Relaxed structures: Fd-3m Ca2Nb2O7(110) on Fd-3m Si(110)

1 cell of Ca2Nb2O7(110) on 4 of Si(110), with [1-10] along [1-10]; the film is strained by +4.3% and +4.3% in the plane and −2.1% along its normal. The learned potential PET-MAD placed the film on the substrate, for up to three pairs of terminations. DFT then relaxed up to 6 Å on each side of the interface, with the rest of the substrate held and the rest of the film rigid, and the same atoms of each slab alone.

The interface (20 Ca, 8 H, 20 Nb, 70 O and 96 Si atoms), relaxed in r2SCAN+rVV10:
214
Lattice="7.6806 0 0 0 10.862 0 0 0 57.6" pbc="T T F"
H 0.008 2.223 7.237
H 3.848 2.223 7.237
H 1.932 4.58 7.237
H 5.772 4.58 7.237
H 0.008 7.654 7.237
H 3.848 7.654 7.237
H 1.932 10.011 7.237
H 5.772 10.011 7.237
Si 1.927 0.02 8.453
Si 5.768 0.02 8.453
Si 0.008 1.355 8.454
Si 3.849 1.355 8.454
Si 1.927 5.451 8.453
Si 5.768 5.451 8.453
Si 0.008 6.786 8.454
Si 3.849 6.786 8.454
Si 0.006 2.723 10.353
Si 3.846 2.723 10.353
Si 1.927 4.077 10.352
Si 5.767 4.077 10.352
Si 0.006 8.154 10.353
Si 3.846 8.154 10.353
Si 1.927 9.508 10.352
Si 5.767 9.508 10.352
Si 1.922 0.004 12.267
Si 5.763 0.004 12.267
Si 0.004 1.359 12.266
Si 3.844 1.359 12.266
Si 1.922 5.435 12.267
Si 5.763 5.435 12.267
Si 0.004 6.79 12.266
Si 3.844 6.79 12.266
Si 0 2.716 14.18
Si 3.84 2.716 14.18
Si 1.92 4.073 14.18
Si 5.76 4.073 14.18
Si 0 8.146 14.18
Si 3.84 8.146 14.18
Si 1.92 9.504 14.18
Si 5.76 9.504 14.18
Si 1.92 0 16.101
Si 5.76 0 16.101
Si 0 1.358 16.101
Si 3.84 1.358 16.101
Si 1.92 5.431 16.101
Si 5.76 5.431 16.101
Si 0 6.789 16.101
Si 3.84 6.789 16.101
Si 0 2.716 18.021
Si 3.84 2.716 18.021
Si 1.92 4.073 18.021
Si 5.76 4.073 18.021
Si 0 8.146 18.021
Si 3.84 8.146 18.021
Si 1.92 9.504 18.021
Si 5.76 9.504 18.021
Si 1.92 0 19.941
Si 5.76 0 19.941
Si 0 1.358 19.941
Si 3.84 1.358 19.941
Si 1.92 5.431 19.941
Si 5.76 5.431 19.941
Si 0 6.789 19.941
Si 3.84 6.789 19.941
Si 0 2.716 21.861
Si 3.84 2.716 21.861
Si 1.92 4.073 21.861
Si 5.76 4.073 21.861
Si 0 8.146 21.861
Si 3.84 8.146 21.861
Si 1.92 9.504 21.861
Si 5.76 9.504 21.861
Si 1.92 0 23.781
Si 5.76 0 23.781
Si 0 1.358 23.781
Si 3.84 1.358 23.781
Si 1.92 5.431 23.781
Si 5.76 5.431 23.781
Si 0 6.789 23.781
Si 3.84 6.789 23.781
Si 0.005 2.725 25.695
Si 3.83 2.722 25.698
Si 1.918 4.098 25.742
Si 5.757 4.075 25.704
Si 0.023 8.142 25.709
Si 3.815 8.143 25.709
Si 1.919 9.534 25.727
Si 5.759 9.481 25.707
Si 5.759 0.028 27.587
Si 7.674 1.408 27.641
Si 5.753 5.399 27.649
Si 0.013 6.695 27.604
Si 3.817 6.701 27.606
Si 1.919 0.04 27.654
Si 3.846 1.41 27.651
Si 1.917 5.3 27.8
Si 0.001 8.423 29.126
Si 3.8 8.431 29.126
Si 3.981 2.856 29.517
Si 7.55 2.869 29.492
Si 5.744 9.61 29.603
Si 5.762 4.392 29.75
Si 1.897 9.604 29.678
Si 1.923 4.048 29.845
O 4.304 1.749 30.807
O 7.189 1.769 30.774
Nb 5.792 0.717 31.536
Ca 2.127 0.837 31.861
O 7.289 10.341 32.168
O 4.218 10.353 32.175
O 5.764 1.373 33.395
Ca 0.121 3.867 33.438
O 1.977 2.309 33.457
Ca 3.807 3.895 33.524
O 1.942 5.45 33.511
O 1.963 9.88 33.569
O 5.819 8.617 33.705
Nb 4.084 9.338 33.742
Nb 0.106 9.433 33.724
O 5.818 4.722 33.795
O 0.499 7.716 34.623
O 3.364 7.739 34.608
Nb 1.951 6.446 35.018
O 7.365 10.617 35.042
Ca 5.906 6.495 35.12
O 4.27 10.578 35.084
Nb 5.762 1.297 35.315
Ca 2.01 1.061 35.357
O 4.328 2.454 35.647
O 7.232 2.484 35.63
O 0.467 5.123 35.703
O 3.42 5.105 35.679
O 5.844 0.415 37.037
Nb 0.2 3.803 37.008
O 1.999 7.084 37.019
O 5.764 7.889 37.01
O 1.921 3.062 37.064
Nb 4.002 4.001 37.088
O 5.792 4.514 37.124
O 1.924 10.505 37.101
Ca 3.756 9.094 37.169
Ca 7.616 9.288 37.215
O 7.22 2.458 38.441
O 4.346 2.446 38.457
O 3.382 5.143 38.45
O 0.484 5.168 38.457
Ca 1.993 1.128 38.829
Nb 5.784 1.274 38.801
Ca 5.756 6.526 38.84
Nb 1.796 6.459 38.856
O 0.518 7.869 39.291
O 3.406 7.898 39.268
O 4.327 10.592 39.265
O 7.252 10.581 39.257
Nb 3.975 9.201 40.491
O 1.949 2.485 40.647
Ca 0.001 3.792 40.625
Ca 3.818 3.881 40.647
O 5.782 5.139 40.648
O 5.78 8.522 40.644
Nb 0.093 9.398 40.607
O 1.937 9.964 40.648
O 5.83 1.778 40.673
O 1.991 5.779 40.679
O 3.379 7.889 42.044
O 0.505 7.877 42.06
O 4.325 10.6 42.06
O 7.222 10.574 42.053
Ca 1.915 1.095 42.443
Ca 5.833 6.559 42.432
Nb 1.944 6.705 42.404
Nb 5.636 1.028 42.459
O 4.359 2.438 42.894
O 7.247 2.467 42.871
O 0.487 5.161 42.868
O 3.411 5.15 42.86
Nb 0.135 3.77 44.094
O 1.94 3.091 44.247
Nb 3.934 3.967 44.21
O 5.789 7.916 44.25
Ca 3.841 9.223 44.228
Ca 7.658 9.312 44.25
O 5.832 0.348 44.282
O 5.777 4.533 44.251
O 1.99 7.209 44.276
O 1.941 10.57 44.251
O 0.479 5.108 45.634
O 3.402 5.099 45.646
O 4.334 2.437 45.664
O 7.248 2.441 45.666
Ca 2.018 1.131 45.968
Nb 5.788 1.302 45.98
Ca 5.909 6.469 46.126
Nb 1.859 6.365 46.293
O 4.235 10.619 46.311
O 7.306 10.612 46.381
O 0.448 7.712 46.725
O 3.256 7.777 46.698
O 5.737 8.528 47.522
O 5.835 4.786 47.596
Nb 4.046 9.298 47.609
Ca 0.12 3.788 47.693
Ca 3.836 3.871 47.71
Nb 0.042 9.383 47.696
O 5.811 1.604 47.882
O 2.054 2.346 47.874
O 1.964 5.454 47.858
O 1.867 9.902 47.919
O 4.246 10.196 49.233
O 7.057 9.998 49.311
Ca 2.276 0.929 49.49
Nb 5.864 0.867 49.648
O 7.376 1.637 50.236
O 4.418 1.707 50.352

The strained slab of Fd-3m Ca2Nb2O7(110) alone (20 Ca, 20 Nb and 70 O atoms), relaxed in r2SCAN+rVV10:
110
Lattice="7.6806 0 0 0 10.862 0 0 0 33.6" pbc="T T F"
O 4.504 1.707 7.046
O 7.417 1.985 7.539
Nb 5.941 0.988 7.86
Ca 2.347 0.935 7.986
O 7.138 10.153 8.141
O 4.266 10.252 8.254
Ca 0.085 3.649 9.537
O 5.657 1.607 9.63
O 2.119 2.274 9.621
O 1.941 5.366 9.634
O 1.914 9.889 9.583
Ca 3.893 3.805 9.791
Nb 4.079 9.329 9.83
Nb 0.059 9.412 9.755
O 5.877 4.73 9.861
O 5.793 8.568 9.891
O 0.507 7.7 10.652
O 3.309 7.72 10.672
Nb 1.94 6.412 11.109
O 7.323 10.63 11.064
Ca 5.959 6.471 11.24
O 4.253 10.592 11.179
Ca 1.996 1.011 11.493
Nb 5.747 1.25 11.533
O 7.233 2.443 11.802
O 0.455 5.121 11.848
O 3.436 5.095 11.813
O 4.333 2.429 11.875
Nb 0.203 3.799 13.15
O 1.984 7.061 13.144
O 5.762 7.864 13.144
O 5.852 0.33 13.205
O 1.921 3.058 13.211
Nb 4.003 4.001 13.243
O 1.908 10.478 13.237
O 5.794 4.508 13.27
Ca 3.737 9.045 13.294
Ca 7.606 9.262 13.353
O 4.341 2.438 14.605
O 7.215 2.449 14.589
O 3.377 5.134 14.599
O 0.479 5.16 14.606
Nb 5.779 1.265 14.95
Ca 1.988 1.119 14.978
Nb 1.791 6.45 15.004
Ca 5.751 6.517 14.988
O 0.514 7.86 15.44
O 3.401 7.889 15.416
O 4.322 10.583 15.413
O 7.247 10.572 15.405
Nb 3.97 9.193 16.639
O 5.825 1.769 16.821
O 1.944 2.476 16.795
Ca 7.677 3.783 16.774
Ca 3.813 3.873 16.795
O 5.777 5.131 16.797
O 1.986 5.771 16.827
O 5.775 8.514 16.792
Nb 0.089 9.389 16.755
O 1.932 9.955 16.796
O 0.5 7.869 18.208
O 3.374 7.88 18.192
O 4.32 10.591 18.209
O 7.217 10.565 18.202
Nb 5.631 1.019 18.607
Ca 1.91 1.086 18.591
Ca 5.828 6.55 18.581
Nb 1.939 6.696 18.553
O 4.354 2.429 19.043
O 7.242 2.458 19.019
O 3.406 5.141 19.008
O 0.482 5.152 19.016
Nb 0.13 3.762 20.242
O 5.827 0.34 20.43
O 1.935 3.083 20.395
Nb 3.929 3.958 20.358
O 5.772 4.524 20.399
O 1.985 7.2 20.424
O 5.784 7.907 20.398
Ca 3.836 9.214 20.377
Ca 7.653 9.303 20.398
O 1.936 10.562 20.399
O 4.329 2.428 21.812
O 7.242 2.432 21.814
O 0.474 5.099 21.782
O 3.397 5.091 21.794
Ca 2.013 1.122 22.116
Nb 5.783 1.293 22.128
Ca 5.904 6.46 22.275
Nb 1.854 6.356 22.441
O 4.23 10.61 22.459
O 7.301 10.603 22.529
O 3.251 7.769 22.846
O 0.443 7.703 22.873
O 5.83 4.777 23.744
O 5.732 8.519 23.67
Ca 0.115 3.78 23.841
Nb 4.042 9.289 23.758
Nb 0.037 9.374 23.844
Ca 3.831 3.862 23.858
O 5.806 1.595 24.031
O 2.049 2.337 24.022
O 1.959 5.445 24.006
O 1.862 9.894 24.067
O 4.241 10.188 25.382
O 7.052 9.99 25.459
Ca 2.271 0.921 25.639
Nb 5.859 0.858 25.796
O 7.371 1.628 26.384
O 4.413 1.699 26.5
